Relaxed structures: WC on ZnS(001)

The contact is strained to fit the semiconductor's face, in one or more orientations, and the learned potential PET-MAD chose the terminations. DFT then relaxed each cell, with the semiconductor's middle held.

A periodic cell with two interfaces (C48S55W60Zn47), relaxed in r2SCAN:
210
Lattice="3.8099 7.6198 0 -7.6198 7.6198 0 -3.394 2.5499 36.7848" pbc="T T T"
S 0 1.905 0.673
S -3.81 5.715 0.673
S 0 5.715 0.673
S -3.81 9.525 0.673
S 0 9.525 0.673
S -3.81 13.335 0.673
Zn -1.905 1.905 2.021
Zn -5.715 5.715 2.021
Zn -1.905 5.715 2.021
Zn 1.905 5.715 2.021
Zn -5.715 9.525 2.021
Zn -1.905 9.525 2.021
S -1.905 3.81 3.368
S -5.715 7.62 3.368
S -1.905 7.62 3.368
S 1.905 7.62 3.368
S -5.715 11.43 3.368
S -1.905 11.43 3.368
Zn -3.81 3.81 4.715
Zn 0 3.81 4.715
Zn -7.62 7.62 4.715
Zn -3.81 7.62 4.715
Zn 0 7.62 4.715
Zn -3.81 11.43 4.715
S -0.003 5.723 6.037
S -0.044 9.535 6.046
S 0.07 1.897 6.069
S -3.826 5.726 6.066
S -3.809 9.515 6.075
S -3.794 13.35 6.059
Zn -1.903 2.064 7.289
Zn -1.904 5.746 7.423
Zn -5.718 5.754 7.418
Zn -5.713 13.259 7.38
Zn -1.922 9.405 7.454
Zn -5.654 9.646 7.501
S 1.823 7.712 8.589
S -1.735 3.836 8.708
S -2.009 11.437 8.74
S -5.8 11.49 8.823
S -5.642 7.624 8.93
S -2.046 7.579 8.854
Zn -3.748 3.929 9.563
Zn -0.061 7.248 9.795
Zn -7.742 7.678 9.807
Zn -3.938 11.645 10.08
Zn -4.975 7.326 11.174
S -3.98 13.626 11.402
S 0.423 5.86 11.568
S -1.978 2.178 11.725
S -3.556 4.963 11.672
S -1.031 9.706 11.719
S -6.781 9.79 11.703
S -3.86 9.799 11.694
W -2.106 3.942 13.409
W -8.172 8.948 13.417
W -2.432 8.918 13.417
W 0.436 8.926 13.407
W -5.316 8.967 13.393
W -3.988 11.548 13.422
W -1.182 11.546 13.393
W -6.894 11.571 13.385
W -5.55 14.005 13.381
W -6.577 6.414 13.482
W -0.874 6.402 13.498
W -3.685 6.487 13.491
C -1.998 2.227 14.787
C -3.584 4.748 14.799
C -0.714 4.75 14.814
C -5.166 7.302 14.821
C 0.561 7.264 14.805
C -1.032 9.839 14.78
C -6.753 9.861 14.777
C -3.898 9.858 14.775
C -5.479 12.369 14.775
C -2.612 12.378 14.813
C -4.204 14.908 14.821
C -2.299 7.299 14.868
W -2.115 3.904 16.233
W -8.144 8.98 16.233
W -5.287 8.992 16.233
W -2.428 8.989 16.244
W 0.433 8.972 16.227
W -6.871 11.521 16.226
W -4.016 11.523 16.233
W -1.159 11.524 16.232
W -5.601 14.053 16.238
W -6.552 6.443 16.263
W -0.842 6.437 16.265
W -3.702 6.45 16.269
C -1.992 2.218 17.65
C -6.751 9.839 17.644
C -5.48 12.371 17.647
C -3.58 4.757 17.659
C -0.722 4.753 17.659
C -5.164 7.303 17.669
C -2.306 7.301 17.675
C 0.555 7.3 17.656
C -3.897 9.841 17.651
C -1.037 9.84 17.653
C -2.624 12.376 17.659
C -4.215 14.917 17.653
W -2.113 3.905 19.082
W -6.554 6.443 19.09
W -3.7 6.443 19.098
W -0.84 6.444 19.091
W -8.143 8.986 19.068
W -5.284 8.982 19.079
W -2.427 8.984 19.082
W 0.429 8.986 19.073
W -6.874 11.525 19.072
W -4.014 11.522 19.077
W -1.158 11.523 19.087
W -5.603 14.064 19.075
C -1.993 2.223 20.497
C -3.582 4.757 20.524
C -0.725 4.761 20.511
C -5.163 7.288 20.519
C -2.309 7.291 20.521
C 0.545 7.301 20.509
C -6.75 9.839 20.492
C -3.896 9.836 20.506
C -1.038 9.841 20.509
C -5.481 12.382 20.487
C -2.621 12.381 20.509
C -4.211 14.918 20.496
W -2.114 3.907 21.931
W -6.55 6.443 21.939
W -0.839 6.441 21.936
W -8.141 8.993 21.892
W -5.284 8.978 21.918
W -2.424 8.979 21.915
W 0.427 8.994 21.913
W -6.873 11.525 21.905
W -4.01 11.523 21.906
W -1.16 11.525 21.944
W -5.6 14.071 21.903
W -3.7 6.437 21.955
C -1.964 2.212 23.333
C -6.736 9.843 23.317
C -3.903 9.841 23.35
C -5.47 12.407 23.302
C -4.209 14.943 23.333
C -3.587 4.75 23.399
C -0.716 4.76 23.377
C -5.163 7.295 23.416
C -2.285 7.28 23.386
C 0.562 7.305 23.366
C -1.041 9.837 23.367
C -2.612 12.393 23.375
W -2.461 8.944 24.688
W -8.113 8.985 24.67
W -5.25 8.991 24.749
W 0.452 9.01 24.708
W -6.789 11.49 24.696
W -4.096 11.53 24.687
W -5.593 14.092 24.687
W -2.107 3.833 24.764
W -0.813 6.444 24.796
W -6.652 6.519 24.798
W -3.661 6.468 24.8
W -1.198 11.492 24.795
S -8.186 12.226 26.422
S -3.553 4.713 26.537
S -2.847 12.374 26.482
S -6.945 15.067 26.523
S -3.749 8.114 26.599
S -7.229 8.046 26.79
Zn -1.328 9.338 27.01
Zn -5.437 11.018 26.981
Zn -5.424 8.274 28.224
Zn -5.226 15.612 28.207
Zn -1.422 12.18 28.327
Zn -1.576 4.485 28.477
S -1.453 10.107 29.236
S -5.321 10.296 29.256
S -1.523 6.506 29.362
S -9.146 10.042 29.369
S -5.345 13.742 29.405
S -5.312 6.424 29.557
Zn -7.199 10.183 30.727
Zn -3.414 10.173 30.671
Zn -7.233 13.979 30.683
Zn -3.301 6.372 30.767
Zn 0.398 10.144 30.751
Zn -3.538 13.973 30.754
S -3.394 4.455 32.07
S -7.204 8.265 32.07
S -3.394 8.265 32.07
S -7.204 12.075 32.07
S -3.394 12.075 32.07
S -7.204 15.885 32.07
Zn -5.299 8.265 33.417
Zn -1.489 8.265 33.417
Zn -9.109 12.075 33.417
Zn -5.299 12.075 33.417
Zn -1.489 12.075 33.417
Zn -5.299 15.884 33.417
S -5.299 6.36 34.764
S -1.489 6.36 34.764
S -9.109 10.17 34.764
S -5.299 10.17 34.764
S -1.489 10.17 34.764
S -5.299 13.98 34.764
Zn -3.394 6.36 36.111
Zn -7.204 10.17 36.111
Zn -3.394 10.17 36.111
Zn 0.416 10.17 36.111
Zn -7.204 13.98 36.111
Zn -3.394 13.98 36.111

A periodic cell with two interfaces (C55S55W57Zn48), relaxed in r2SCAN:
215
Lattice="7.6198 0 0 0 11.4297 0 -2.3423 3.0249 37.0129" pbc="T T T"
S 0 1.905 0.673
S 3.81 1.905 0.673
S 0 5.715 0.673
S 3.81 5.715 0.673
S 0 9.525 0.673
S 3.81 9.525 0.673
Zn 1.905 1.905 2.021
Zn 5.715 1.905 2.021
Zn 1.905 5.715 2.021
Zn 5.715 5.715 2.021
Zn 1.905 9.525 2.021
Zn 5.715 9.525 2.021
S 1.905 3.81 3.368
S 5.715 3.81 3.368
S 1.905 7.62 3.368
S 5.715 7.62 3.368
S 1.905 11.43 3.368
S 5.715 11.43 3.368
Zn 0 3.81 4.715
Zn 3.81 3.81 4.715
Zn 0 7.62 4.715
Zn 3.81 7.62 4.715
Zn 0 11.43 4.715
Zn 3.81 11.43 4.715
S 3.882 1.899 6.029
S -0.052 5.712 6.044
S 3.828 5.734 6.028
S 0.022 1.898 6.088
S -0.041 9.541 6.059
S 3.849 9.522 6.08
Zn 1.899 5.729 7.344
Zn 1.999 1.924 7.404
Zn 5.682 5.756 7.442
Zn 1.879 9.557 7.393
Zn 5.723 1.907 7.451
Zn 5.733 9.532 7.504
S 1.586 7.617 8.647
S 2.19 3.861 8.661
S 2.239 11.431 8.691
S 5.637 3.822 8.765
S 5.769 7.628 8.889
S 5.809 11.434 8.947
Zn 3.601 7.673 9.426
Zn 0.169 4.006 9.463
Zn 0.316 11.833 9.627
S -0.074 2.204 11.092
Zn 5.448 3.422 11.201
S -0.249 5.683 11.177
S 4.032 5.801 11.169
S 4.007 9.295 11.223
Zn 5.162 11.455 11.235
S 3.645 1.96 11.53
S 0.017 8.999 11.54
W 5.671 7.582 11.772
Zn 1.806 6.18 11.862
S 1.446 11.654 12.334
C 5.862 11.833 13.349
C 5.922 3.36 13.355
C 2.165 4.57 13.375
C 5.979 6.246 13.424
C 2.177 7.55 13.397
C 5.889 8.897 13.439
C 2.154 10.451 13.423
W -0.221 1.767 13.515
W 3.715 3.245 13.603
W -0.132 4.71 13.565
W 3.741 6.113 13.627
W 3.683 8.976 13.601
W -0.199 10.347 13.605
W 3.676 11.921 13.645
W -0.049 7.587 13.67
C 0.364 3.222 15.132
C 4.166 1.857 15.195
C 4.198 4.719 15.196
C 0.393 6.085 15.189
C 4.179 7.543 15.212
C 0.355 8.996 15.217
C 4.155 10.405 15.186
C 0.35 11.848 15.164
W 2.007 1.838 15.503
W 5.833 3.273 15.484
W 2.017 4.678 15.486
W 5.836 6.128 15.522
W 2.035 7.541 15.52
W 5.795 8.972 15.538
W 1.988 10.426 15.521
W 5.806 11.829 15.503
C 6.31 1.832 17.073
C 2.498 3.26 17.076
C 6.33 4.68 17.088
C 2.517 6.117 17.093
C 6.317 7.546 17.104
C 2.506 8.98 17.098
C 6.304 10.416 17.1
C 2.488 11.851 17.081
W 4.131 1.839 17.391
W 0.321 3.257 17.386
W 4.142 4.69 17.4
W 0.33 6.117 17.405
W 4.128 7.549 17.417
W 0.315 8.979 17.413
W 4.127 10.411 17.412
W 0.309 11.84 17.396
C 0.81 1.838 18.973
C 4.625 3.263 18.973
C 0.814 4.69 18.981
C 4.626 6.116 18.988
C 0.812 7.55 18.988
C 4.619 8.98 18.991
C 0.809 10.412 18.981
C 4.617 11.84 18.977
W 6.254 1.836 19.285
W 2.443 3.266 19.288
W 6.259 4.693 19.292
W 2.447 6.12 19.298
W 6.256 7.549 19.304
W 2.442 8.979 19.298
W 6.249 10.407 19.297
W 2.441 11.836 19.287
C 2.938 1.838 20.868
C -0.876 3.268 20.869
C 2.939 4.691 20.88
C -0.873 6.123 20.888
C 2.936 7.547 20.889
C -0.871 8.979 20.886
C 2.932 10.407 20.873
C -0.872 11.838 20.868
W 0.759 1.838 21.173
W 4.564 3.267 21.167
W 0.762 4.695 21.188
W 4.566 6.123 21.191
W 0.756 7.548 21.192
W 4.57 8.977 21.193
W 0.752 10.407 21.171
W 4.567 11.836 21.177
C 1.236 11.845 22.746
C 5.047 13.26 22.745
C 1.245 3.267 22.78
C 5.039 4.702 22.758
C 1.24 6.117 22.792
C 5.05 7.555 22.793
C 1.229 8.97 22.76
C 5.054 10.407 22.783
W -0.916 3.264 23.048
W 2.866 4.693 23.106
W -0.928 6.13 23.096
W 2.882 7.543 23.096
W -0.944 8.98 23.107
W 2.893 10.41 23.051
W -0.935 11.832 23.077
W 2.875 13.272 23.076
C 3.359 3.256 24.639
C -0.432 4.673 24.612
C 3.379 9 24.613
C -0.452 10.419 24.642
C 3.365 11.829 24.599
C -0.444 13.276 24.599
C 3.349 6.126 24.657
C -0.461 7.547 24.658
W 5.015 4.58 24.892
W 1.204 9.093 24.893
W 1.2 11.752 24.88
W 5.009 13.352 24.879
W 1.124 3.248 24.987
W 1.169 6.181 24.976
W 4.978 7.492 24.975
W 4.933 10.426 24.988
S 1.447 4.762 26.928
S 5.256 8.911 26.929
S 5.279 12.168 26.927
S 1.47 12.936 26.927
S 5.285 5.63 26.994
S 1.474 8.039 26.994
Zn 3.382 4.996 28.24
Zn -0.429 8.675 28.239
Zn -0.436 12.55 28.227
Zn 3.373 12.551 28.228
Zn -0.465 4.981 28.266
Zn 3.344 8.689 28.265
S -0.479 3.038 29.567
S 3.411 3.05 29.557
S -0.399 10.621 29.557
S 3.331 10.633 29.567
S -0.443 6.838 29.677
S 3.367 6.832 29.677
Zn 1.47 3.031 30.921
Zn 5.28 10.638 30.921
Zn 5.272 3.03 30.968
Zn 1.463 6.839 30.994
Zn 5.273 6.83 30.994
Zn 1.462 10.64 30.967
S 1.468 4.93 32.298
S 5.278 4.93 32.298
S 1.468 8.74 32.298
S 5.278 8.74 32.298
S 1.468 12.55 32.298
S 5.278 12.55 32.298
Zn -0.437 4.93 33.645
Zn 3.373 4.93 33.645
Zn -0.437 8.74 33.645
Zn 3.373 8.74 33.645
Zn -0.437 12.55 33.645
Zn 3.373 12.55 33.645
S -0.437 3.025 34.992
S 3.373 3.025 34.992
S -0.437 6.835 34.992
S 3.373 6.835 34.992
S -0.437 10.645 34.992
S 3.373 10.645 34.992
Zn 1.468 3.025 36.339
Zn 5.278 3.025 36.339
Zn 1.468 6.835 36.339
Zn 5.278 6.835 36.339
Zn 1.468 10.645 36.339
Zn 5.278 10.645 36.339

A periodic cell with two interfaces (C45S47W53Zn40), relaxed in r2SCAN:
185
Lattice="3.8099 7.6198 0 -7.6198 3.8099 0 -2.7174 -0.4601 38.1917" pbc="T T T"
S -3.81 1.905 0.673
S 0 1.905 0.673
S -3.81 5.715 0.673
S 0 5.715 0.673
S -3.81 9.525 0.673
Zn -1.905 1.905 2.021
Zn -5.715 5.715 2.021
Zn -1.905 5.715 2.021
Zn 1.905 5.715 2.021
Zn -1.905 9.525 2.021
S -5.715 3.81 3.367
S -1.905 3.81 3.367
S -5.715 7.62 3.367
S -1.905 7.62 3.367
S 1.905 7.62 3.367
Zn -7.62 3.81 4.715
Zn -3.81 3.81 4.715
Zn 0 3.81 4.715
Zn -3.81 7.62 4.715
Zn 0 7.62 4.715
S 0.01 1.917 6.037
S -3.817 9.519 6.032
S -3.834 1.893 6.077
S -3.817 5.718 6.07
S -0.024 5.727 6.086
Zn -1.891 1.939 7.354
Zn 1.92 5.673 7.399
Zn -5.724 5.873 7.436
Zn -1.956 9.464 7.418
Zn -1.945 5.662 7.455
S -5.799 3.828 8.618
S 2.044 7.672 8.748
S -1.937 3.741 8.803
S -1.944 7.571 8.845
S -5.618 7.71 8.803
Zn 0.115 7.391 9.819
Zn -3.992 3.569 10.001
Zn 0.082 3.887 10.033
Zn -7.516 4.018 10.184
Zn -2.587 7.517 11.198
S -6.788 5.885 11.426
S -5.278 2.104 11.485
S -0.273 5.839 11.458
S -3.706 5.151 11.567
S -2.177 2.107 11.937
S -4.639 9.853 11.889
W -4.001 1.555 13.535
W -6.593 2.812 13.512
W -0.277 2.784 13.512
W -2.739 4.076 13.506
W -5.304 5.389 13.452
W 1.091 5.366 13.48
W -4.025 7.937 13.529
W -1.49 0.277 13.564
W -1.491 6.638 13.561
C -4.643 3.474 14.313
C -7.22 4.707 14.332
C -0.863 4.694 14.317
C -3.398 6.02 14.303
C -5.932 7.277 14.306
C 0.432 7.273 14.345
C -2.137 8.547 14.333
C -2.128 2.18 14.475
C -4.661 9.809 14.46
W -5.928 4.097 16.011
W 0.414 4.085 16.015
W -2.125 5.362 16.021
W -4.669 6.63 16.01
W -0.854 7.9 16.032
W -0.847 1.551 16.059
W -3.398 2.826 16.057
W 1.678 6.633 16.057
W -3.39 9.172 16.055
C -2.761 0.92 16.901
C -5.304 2.188 16.884
C -7.833 3.455 16.899
C -1.488 3.459 16.893
C -4.029 4.739 16.876
C -6.562 6.001 16.876
C -0.225 5.988 16.88
C -2.763 7.26 16.88
C -5.303 8.534 16.891
W -1.491 0.282 18.578
W -4.032 1.552 18.576
W -6.569 2.822 18.573
W -0.219 2.825 18.572
W -2.76 4.095 18.573
W -5.3 5.363 18.566
W 1.048 5.361 18.57
W -1.49 6.631 18.571
W -4.03 7.899 18.568
C -2.127 2.19 19.426
C -4.663 3.456 19.422
C -7.203 4.729 19.422
C -0.858 4.731 19.424
C -3.394 5.996 19.422
C -5.934 7.266 19.422
C 0.412 7.267 19.426
C -2.126 8.534 19.424
C -4.665 9.805 19.424
W -0.857 1.554 21.101
W -3.396 2.819 21.114
W -5.936 4.086 21.101
W 0.416 4.099 21.102
W -2.125 5.365 21.115
W -4.666 6.629 21.099
W 1.684 6.638 21.104
W -0.855 7.903 21.122
W -3.394 9.168 21.103
C -6.572 5.996 21.942
C -2.765 0.929 21.977
C -5.288 2.179 21.975
C -7.842 3.452 21.958
C -1.491 3.463 21.961
C -4.032 4.723 21.956
C -0.229 6.007 21.978
C -2.756 7.255 21.974
C -5.299 8.544 21.956
W -1.487 0.29 23.634
W -6.575 2.791 23.634
W -0.215 2.837 23.606
W -2.763 4.094 23.647
W -5.311 5.338 23.603
W 1.06 5.396 23.638
W -4.032 7.892 23.626
W -4.031 1.521 23.707
W -1.476 6.671 23.701
C -7.216 4.718 24.448
C -5.926 7.282 24.422
C 0.515 7.257 24.531
C -2.205 8.551 24.49
C -4.667 9.811 24.487
C -2.131 2.223 24.584
C -4.64 3.396 24.564
C -0.876 4.784 24.552
C -3.397 5.974 24.554
W -6.065 4.033 26.124
W -8.152 5.608 26.121
W -5.003 6.422 26.097
W -7.092 7.959 26.07
W -3.519 9.088 26.135
W -3.31 2.979 26.196
W -2.213 5.239 26.173
W -5.744 10.548 26.181
S -5.332 2.115 27.41
S -0.109 5.941 27.472
S -3.208 7.127 27.454
S -2.289 1.107 27.632
S -6.395 5.56 28.041
S -2.82 4.271 28.386
Zn -4.61 9.735 28.59
Zn -8.407 5.366 29.443
Zn -4.769 1.521 29.547
Zn -0.964 5.187 29.523
Zn -4.514 5.296 29.591
S -8.433 3.362 30.648
S -0.85 7.185 30.741
S -4.596 7.291 30.689
S -4.673 3.346 30.917
S -0.729 3.345 30.881
Zn -6.371 7.153 32.133
Zn -2.801 7.174 32.115
Zn 1.106 7.156 32.095
Zn -6.621 3.345 32.159
Zn -2.699 3.345 32.17
S -2.717 1.445 33.477
S -6.527 5.255 33.477
S -2.717 5.255 33.477
S -6.527 9.065 33.477
S -2.717 9.065 33.477
Zn -4.622 1.445 34.824
Zn -8.432 5.255 34.824
Zn -4.622 5.255 34.824
Zn -0.812 5.255 34.824
Zn -4.622 9.065 34.824
S -8.432 3.35 36.171
S -4.622 3.35 36.171
S -0.812 3.35 36.171
S -4.622 7.16 36.171
S -0.812 7.16 36.171
Zn -6.527 3.35 37.518
Zn -2.717 3.35 37.518
Zn -6.527 7.16 37.518
Zn -2.717 7.16 37.518
Zn 1.093 7.16 37.518

A periodic cell with two interfaces (C32S42W35Zn36), relaxed in r2SCAN:
145
Lattice="0 7.6198 0 -7.6198 -3.8099 0 0.7503 -0.9123 39.6334" pbc="T T T"
S -3.81 -1.905 0.673
S -3.81 1.905 0.673
S 0 1.905 0.673
S 0 5.715 0.673
Zn -5.715 -1.905 2.021
Zn -5.715 1.905 2.021
Zn -1.905 1.905 2.021
Zn -1.905 5.715 2.021
S -5.715 0 3.368
S -1.905 0 3.368
S -5.715 3.81 3.368
S -1.905 3.81 3.368
Zn -3.81 0 4.715
Zn 0 0 4.715
Zn -3.81 3.81 4.715
Zn 0 3.81 4.715
S -0.014 5.714 6.039
S -3.795 -1.912 6.064
S -3.787 1.909 6.087
S -0.026 1.905 6.063
Zn -5.723 -1.942 7.371
Zn -5.734 1.914 7.374
Zn -1.888 5.716 7.418
Zn -1.893 1.92 7.484
S -5.726 -0.016 8.665
S -5.777 3.795 8.737
S -1.858 -0.031 8.802
S -1.875 3.864 8.851
Zn -3.832 -0.014 10.041
Zn 0.093 3.729 10.148
Zn -3.874 3.863 10.088
Zn 0.01 -0.052 10.282
S -4.487 -1.85 11.314
S -3.604 1.905 11.353
S -6.831 1.77 11.469
S -0.232 1.927 11.595
S -1.798 -0.484 12.46
C -1.972 3.963 13.233
W -6.161 -2.121 13.344
W -2.187 1.82 13.318
C -4.988 3.902 13.27
W -4.948 1.875 13.354
W -3.397 -2.109 13.466
W -0.482 5.374 13.462
C -6.575 2.203 14.947
C -0.355 2.172 14.866
C -4.915 -1.553 14.96
C -3.489 2.217 14.986
C -1.923 6.043 15.003
W -0.399 0.047 15.24
W -6.485 0.03 15.268
W -3.446 0.062 15.3
W -4.991 3.837 15.342
W -1.918 3.821 15.318
C -6.52 -3.27 16.814
C -4.974 0.548 16.822
C -1.919 0.544 16.81
C -0.389 4.342 16.819
C -3.446 4.366 16.845
W -4.966 -1.629 17.148
W -6.5 2.164 17.135
W -0.39 2.167 17.117
W -3.451 2.175 17.153
W -1.922 5.982 17.157
C -6.496 -1.132 18.677
C -3.445 -1.125 18.688
C -4.973 2.682 18.686
C -1.916 2.68 18.682
C -0.396 6.493 18.681
W -6.497 -3.315 19.002
W -4.968 0.498 19.006
W -1.916 0.502 19.001
W -3.443 4.306 19.014
W -0.392 4.302 19
C -4.966 -2.802 20.547
C -6.488 1.007 20.546
C -3.438 1.009 20.547
C -0.392 1.008 20.543
C -1.913 4.819 20.544
W -6.487 -1.178 20.86
W -3.437 -1.176 20.862
W -4.963 2.631 20.866
W -1.912 2.632 20.861
W -0.391 6.441 20.86
C -4.961 -0.685 22.403
C -1.908 -0.686 22.399
C -6.487 3.131 22.406
C -3.432 3.133 22.407
C -0.391 3.124 22.398
W -4.962 -2.844 22.741
W -6.486 0.966 22.739
W -3.436 0.967 22.739
W -0.389 0.964 22.738
W -1.913 4.774 22.74
C -6.479 -2.335 24.205
C -3.434 -2.334 24.206
C -4.957 1.475 24.18
C -1.911 1.469 24.183
C -0.383 5.278 24.184
W -4.953 -0.724 24.549
W -1.89 -0.731 24.556
W -6.468 3.1 24.565
W -3.438 3.099 24.564
W -0.396 3.076 24.555
S -0.403 -0.263 26.401
S -6.481 -0.224 26.38
S -3.425 -0.22 26.38
S -1.882 3.547 26.4
S -4.953 3.409 26.532
Zn -6.718 1.934 27.404
Zn -3.195 1.939 27.407
Zn -6.839 -1.106 28.495
Zn -3.079 -1.107 28.493
S -6.847 -3.038 29.516
S -6.881 0.967 29.518
S -3.04 0.966 29.519
S -3.075 4.581 29.516
Zn -4.961 -2.838 30.864
Zn -4.961 1.01 30.889
Zn -1.066 1.007 30.878
Zn -1.236 4.817 30.877
S -4.962 -0.914 32.208
S -1.163 -0.906 32.223
S -4.962 2.889 32.242
S -1.142 2.904 32.223
Zn -6.859 -0.911 33.57
Zn -3.066 -0.911 33.57
Zn -6.876 2.894 33.573
Zn -3.049 2.894 33.573
S -6.869 -2.817 34.919
S -6.869 0.993 34.919
S -3.06 0.993 34.919
S -3.06 4.802 34.919
Zn -4.964 -2.817 36.266
Zn -4.964 0.993 36.266
Zn -1.155 0.993 36.266
Zn -1.155 4.802 36.266
S -4.964 -0.912 37.613
S -1.155 -0.912 37.613
S -4.964 2.898 37.613
S -1.155 2.898 37.613
Zn -6.869 -0.912 38.96
Zn -3.06 -0.912 38.96
Zn -6.869 2.898 38.96
Zn -3.06 2.898 38.96
